Relaxed structures: Pmmn Cu3Sn(001) on Fm-3m VN(100)

3 cells of Cu3Sn(001) on 8 of VN(100), with [100] along [001]; the film is strained by +0.1% and −4.3% in the plane and +2.8% along its normal. The learned potential PET-MAD placed the film on the substrate, for up to three pairs of terminations. DFT then relaxed up to 6 Å on each side of the interface, with the rest of the substrate held and the rest of the film rigid, and the same atoms of each slab alone.

The interface (54 Cu, 48 N, 18 Sn and 48 V atoms), relaxed in r2SCAN+rVV10:
168
Lattice="2.8987 2.8987 0 -11.595 11.595 0 0 0 40.32" pbc="T T F"
N 0.005 0.003 7.232
N -2.894 2.902 7.232
N 0.005 2.902 7.232
N -5.793 5.801 7.232
N -2.894 5.801 7.232
N -8.692 8.699 7.232
N -5.793 8.699 7.232
N -8.692 11.598 7.232
V -1.449 1.45 7.48
V 1.45 1.45 7.48
V -4.348 4.349 7.48
V -1.449 4.349 7.48
V -7.246 7.248 7.48
V -4.348 7.248 7.48
V -10.145 10.147 7.48
V -7.246 10.147 7.48
V 0.002 2.895 9.282
V -2.897 5.794 9.282
V 0.002 5.794 9.282
V -5.795 8.693 9.282
V -2.897 8.693 9.282
V -8.694 11.591 9.282
V -5.795 11.591 9.282
V -8.694 14.49 9.282
N -1.445 1.447 9.393
N -4.344 4.346 9.393
N -1.445 4.346 9.393
N -7.243 7.245 9.393
N -4.344 7.245 9.393
N -10.142 10.143 9.393
N -7.243 10.143 9.393
N -10.142 13.042 9.393
N 0 0 11.428
V -1.449 1.449 11.428
V 1.449 1.449 11.428
N -2.899 2.899 11.428
N 0 2.899 11.428
V -4.348 4.348 11.428
V -1.449 4.348 11.428
N -5.798 5.798 11.428
N -2.899 5.798 11.428
V -7.247 7.247 11.428
V -4.348 7.247 11.428
N -8.696 8.696 11.428
N -5.798 8.696 11.428
V -10.146 10.146 11.428
V -7.247 10.146 11.428
N -8.696 11.595 11.428
N -1.425 1.597 13.432
V 0.193 2.948 13.414
V 2.719 2.922 13.403
V -2.878 3.087 13.384
N -1.337 4.374 13.446
V -2.891 5.686 13.418
V -5.777 5.906 13.406
N -4.422 10.139 13.443
V -8.619 11.578 13.387
V -5.907 11.618 13.407
N -4.281 7.248 13.46
N -1.519 7.255 13.512
V -5.807 8.564 13.452
N -7.251 10.089 13.475
N -10.191 10.201 13.466
N -10.155 12.966 13.47
N -0.004 0.043 15.466
N -2.91 2.944 15.477
N -0.02 2.873 15.483
V 1.366 4.334 15.469
V -1.441 4.392 15.541
N -2.954 5.688 15.489
N -5.784 5.873 15.489
V -7.216 7.425 15.514
N -5.657 8.692 15.48
N -8.704 11.521 15.478
N -5.898 11.566 15.483
V -7.324 13.025 15.547
V -10.092 13.05 15.54
V -4.183 7.227 15.595
V -7.228 9.95 15.56
V -1.6 7.194 15.651
V 0.169 2.824 17.415
V -2.777 5.862 17.448
V -5.939 8.797 17.42
V -5.827 11.616 17.422
V -8.7 11.711 17.381
V -8.764 14.42 17.393
N -1.439 1.45 17.484
N -1.399 4.339 17.546
V -0.07 5.863 17.462
N -7.26 7.269 17.5
V -2.823 8.606 17.472
N -4.322 7.271 17.561
N -7.321 10.2 17.593
N -10.162 12.973 17.62
N -10.149 10.176 17.678
N -4.281 4.404 17.771
Cu -4.167 4.428 19.852
Sn -9.951 10.233 20.015
Sn -2.18 2.451 20.063
Sn -6.153 6.41 20.088
Cu -0.254 0.518 20.333
Cu -8.082 8.345 20.294
Cu -1.853 5.016 20.824
Cu -3.573 6.726 20.824
Cu 0.266 2.895 20.864
Cu -5.724 8.874 20.866
Cu -7.537 10.716 20.967
Cu -9.461 12.642 20.955
Cu -3.246 3.511 22.312
Cu -5.086 5.345 22.313
Cu -1.303 1.567 22.42
Cu -7.048 7.302 22.416
Cu -9.012 9.286 22.498
Cu -10.886 11.163 22.494
Cu -0.821 3.987 22.925
Cu -4.616 7.774 22.905
Cu -8.505 11.678 23.152
Sn 1.126 2.042 23.368
Sn -2.718 5.881 23.431
Sn -6.55 9.713 23.39
Sn -2.239 2.507 24.814
Sn -6.087 6.354 24.806
Sn -9.959 10.228 24.903
Cu -0.305 0.574 25.183
Cu -4.165 4.43 25.204
Cu -8.02 8.287 25.189
Cu 0.206 2.96 25.838
Cu -1.767 4.934 25.837
Cu -3.659 6.825 25.838
Cu -5.632 8.799 25.837
Cu -7.524 10.69 25.838
Cu -9.497 12.664 25.837
Cu -1.283 1.552 27.335
Cu -3.175 3.443 27.335
Cu -5.148 5.417 27.335
Cu -7.04 7.308 27.335
Cu -9.013 9.282 27.335
Cu -10.905 11.173 27.335
Cu -0.781 3.947 28.032
Cu -4.646 7.812 28.032
Cu -8.511 11.677 28.032
Sn 1.152 2.015 28.275
Sn -2.713 5.88 28.275
Sn -6.578 9.745 28.275
Sn -2.229 2.497 29.755
Sn -6.094 6.362 29.755
Sn -9.959 10.227 29.755
Cu -0.298 0.565 30.061
Cu -4.163 4.429 30.061
Cu -8.028 8.294 30.061
Cu 0.224 2.942 30.696
Cu -1.783 4.949 30.696
Cu -3.641 6.807 30.696
Cu -5.648 8.813 30.696
Cu -7.506 10.672 30.696
Cu -9.513 12.678 30.696
Cu -1.288 1.553 32.201
Cu -3.168 3.436 32.2
Cu -5.153 5.418 32.201
Cu -7.033 7.301 32.2
Cu -9.018 9.283 32.201
Cu -10.898 11.166 32.2
Cu -0.779 3.944 32.771
Cu -4.644 7.809 32.771
Cu -8.509 11.674 32.771
Sn 1.151 2.014 33.199
Sn -2.714 5.879 33.199
Sn -6.579 9.744 33.199

The slab of Fm-3m VN(100) alone (48 N and 48 V atoms), relaxed in r2SCAN+rVV10:
96
Lattice="2.8987 2.8987 0 -11.595 11.595 0 0 0 24" pbc="T T F"
N 0.005 0.003 6.79
N -2.894 2.902 6.79
N 0.005 2.902 6.79
N -5.793 5.801 6.79
N -2.894 5.801 6.79
N -8.692 8.699 6.79
N -5.793 8.699 6.79
N -8.692 11.598 6.79
V -1.449 1.45 7.038
V 1.45 1.45 7.038
V -4.348 4.349 7.038
V -1.449 4.349 7.038
V -7.246 7.248 7.038
V -4.348 7.248 7.038
V -10.145 10.147 7.038
V -7.246 10.147 7.038
V 0.002 2.895 8.84
V -2.897 5.794 8.84
V 0.002 5.794 8.84
V -5.795 8.693 8.84
V -2.897 8.693 8.84
V -8.694 11.591 8.84
V -5.795 11.591 8.84
V -8.694 14.49 8.84
N -1.445 1.447 8.951
N -4.344 4.346 8.951
N -1.445 4.346 8.951
N -7.243 7.245 8.951
N -4.344 7.245 8.951
N -10.142 10.143 8.951
N -7.243 10.143 8.951
N -10.142 13.042 8.951
N 0 0 10.986
V -1.449 1.449 10.986
V 1.449 1.449 10.986
N -2.899 2.899 10.986
N 0 2.899 10.986
V -4.348 4.348 10.986
V -1.449 4.348 10.986
N -5.798 5.798 10.986
N -2.899 5.798 10.986
V -7.247 7.247 10.986
V -4.348 7.247 10.986
N -8.696 8.696 10.986
N -5.798 8.696 10.986
V -10.146 10.146 10.986
V -7.247 10.146 10.986
N -8.696 11.595 10.986
V -2.892 3.102 12.944
V -2.917 5.592 12.938
V -8.49 11.604 12.941
V -6.005 11.579 12.939
V -0.024 0.065 12.971
N -1.474 1.506 13.019
V 0.077 2.873 12.968
N -1.341 4.369 13.038
N -4.319 7.188 13.025
N -1.567 7.222 13.037
V -5.775 8.609 12.957
V -2.968 8.722 12.963
N -7.268 10.027 13.034
N -4.411 10.166 13.02
N -10.121 10.256 13.04
N -10.089 13.014 13.022
N -0.024 2.754 15.031
N 2.754 2.868 15.034
N -2.906 2.995 15.035
N -2.889 5.699 15.038
N -5.766 5.927 15.036
N -5.676 8.714 15.035
N -8.589 11.598 15.034
N -5.882 11.615 15.037
V -1.296 4.324 15.114
V 1.265 4.311 15.087
V -4.167 7.278 15.097
V -1.59 7.256 15.113
V -7.222 7.405 15.082
V -7.227 10.025 15.107
V -10.157 10.312 15.119
V -10.182 12.849 15.096
V -0.027 2.963 16.93
V -2.892 5.81 16.942
V -0.033 5.804 16.939
V -8.689 8.702 16.941
V -5.83 8.688 16.932
V -2.912 8.651 16.933
V -11.524 11.575 16.933
V -8.69 11.557 16.939
N 1.442 4.35 17.164
N -4.35 4.36 17.22
N -1.469 4.35 17.222
N -4.351 7.241 17.185
N -7.233 10.141 17.218
N -4.351 10.142 17.179
N -10.142 13.034 17.166
N -7.244 13.024 17.223

The strained slab of Pmmn Cu3Sn(001) alone (54 Cu and 18 Sn atoms), relaxed in r2SCAN+rVV10:
72
Lattice="2.8987 2.8987 0 -11.595 11.595 0 0 0 26.88" pbc="T T F"
Sn -2.304 2.459 6.652
Sn -6.17 6.324 6.652
Sn -10.034 10.189 6.652
Cu -0.372 0.527 7.204
Cu -4.237 4.392 7.204
Cu -8.102 8.257 7.204
Cu 0.117 2.936 7.777
Cu -1.828 4.881 7.777
Cu -3.748 6.801 7.777
Cu -5.693 8.746 7.777
Cu -7.613 10.666 7.777
Cu -9.558 12.611 7.777
Cu -1.39 1.545 9.236
Cu -3.219 3.374 9.236
Cu -5.255 5.41 9.236
Cu -7.084 7.239 9.236
Cu -9.12 9.275 9.236
Cu -10.949 11.104 9.236
Cu -0.855 3.909 9.919
Cu -4.72 7.774 9.919
Cu -8.585 11.639 9.919
Sn 1.077 1.977 10.234
Sn -2.788 5.841 10.234
Sn -6.653 9.707 10.234
Sn -2.305 2.46 11.707
Sn -6.17 6.325 11.707
Sn -10.035 10.19 11.707
Cu -0.372 0.527 12.033
Cu -4.237 4.392 12.033
Cu -8.102 8.257 12.033
Cu 0.131 2.923 12.684
Cu -1.842 4.896 12.683
Cu -3.734 6.788 12.684
Cu -5.707 8.761 12.683
Cu -7.599 10.653 12.684
Cu -9.572 12.626 12.683
Cu -1.358 1.514 14.181
Cu -3.249 3.405 14.181
Cu -5.223 5.38 14.181
Cu -7.114 7.271 14.181
Cu -9.088 9.245 14.181
Cu -10.979 11.136 14.181
Cu -0.855 3.91 14.879
Cu -4.72 7.775 14.879
Cu -8.585 11.64 14.879
Sn 1.078 1.978 15.121
Sn -2.787 5.843 15.121
Sn -6.652 9.708 15.121
Sn -2.304 2.459 16.601
Sn -6.169 6.324 16.601
Sn -10.034 10.189 16.601
Cu -0.373 0.527 16.907
Cu -4.237 4.392 16.907
Cu -8.102 8.257 16.907
Cu 0.149 2.904 17.542
Cu -1.857 4.911 17.542
Cu -3.716 6.769 17.542
Cu -5.722 8.776 17.542
Cu -7.581 10.634 17.542
Cu -9.587 12.641 17.542
Cu -1.363 1.516 19.047
Cu -3.242 3.398 19.046
Cu -5.228 5.38 19.047
Cu -7.108 7.263 19.046
Cu -9.093 9.245 19.047
Cu -10.973 11.128 19.046
Cu -0.854 3.907 19.617
Cu -4.718 7.772 19.617
Cu -8.584 11.637 19.617
Sn 1.076 1.976 20.045
Sn -2.789 5.841 20.045
Sn -6.654 9.706 20.045
